Relaxed structures: GaN/AlN on Al0.375Ga0.625N(0001)

Each layer is strained to the substrate's lattice, and an alloy is one quasirandom cell.

A superlattice of the two layers (Al6Ga6N12), relaxed in r2SCAN:
24
Lattice="3.152 0 0 -1.576 2.7297 0 0 0 30.3812" pbc="T T T"
N 1.576 0.91 0.648
Ga 0 1.82 1.299
N 0 1.82 3.257
Ga 1.576 0.91 3.896
N 1.576 0.91 5.854
Ga 0 1.82 6.494
N 0 1.82 8.453
Ga 1.576 0.91 9.094
N 1.576 0.91 11.053
Ga 0 1.82 11.693
N 0 1.82 13.651
Ga 1.576 0.91 14.295
N 1.576 0.91 16.259
Al 0 1.82 16.822
N 0 1.82 18.712
Al 1.576 0.91 19.286
N 1.576 0.91 21.175
Al 0 1.82 21.75
N 0 1.82 23.639
Al 1.576 0.91 24.214
N 1.576 0.91 26.104
Al 0 1.82 26.679
N 0 1.82 28.568
Al 1.576 0.91 29.14
